Relaxed structures: Hg3BiI3

In Hg3BiI3, a fraction x of the Hg atoms was replaced by Zn. Every composition used one cell of 7 atoms with 3 of these sites, and the atoms and the lattice relaxed.

Hg3BiI3 (Pm), unstable to distortion according to a learned potential, relaxed in PBEsol (VASP):
{"group": "Pm", "cell": {"a": 7.395, "b": 5.06, "c": 7.467, "beta": 103.65}, "sites": [["Bi", "1a", 0.6559, 0, 0.7841], ["Hg", "1a", 0.8508, 0, 0.5078], ["Hg", "1a", 0.9802, 0, 0.0598], ["Hg", "1b", 0.5198, 0.5, 0.8655], ["I", "1a", 0.203, 0, 0.4174], ["I", "1b", 0.1406, 0.5, 0.881], ["I", "1b", 0.7016, 0.5, 0.28]]}

ZnHg2BiI3 (Pm), relaxed in PBEsol (VASP):
{"group": "Pm", "cell": {"a": 7.555, "b": 4.821, "c": 7.634, "beta": 93.68}, "sites": [["Bi", "1a", 0.8464, 0, 0.7199], ["Hg", "1a", 0.4942, 0, 0.802], ["Hg", "1b", 0.9076, 0.5, 0.5533], ["I", "1a", 0.3432, 0, 0.1397], ["I", "1b", 0.3126, 0.5, 0.6333], ["I", "1b", 0.876, 0.5, 0.17], ["Zn", "1a", 0.0156, 0, 0.0338]]}

Zn2HgBiI3 (Pm), relaxed in PBEsol (VASP):
{"group": "Pm", "cell": {"a": 7.302, "b": 4.559, "c": 7.778, "beta": 93.14}, "sites": [["Bi", "1a", 0.8102, 0, 0.6903], ["Hg", "1a", 0.9966, 0, 0.0079], ["I", "1a", 0.3803, 0, 0.1094], ["I", "1b", 0.3162, 0.5, 0.6317], ["I", "1b", 0.8776, 0.5, 0.239], ["Zn", "1a", 0.4724, 0, 0.7956], ["Zn", "1b", 0.9423, 0.5, 0.578]]}
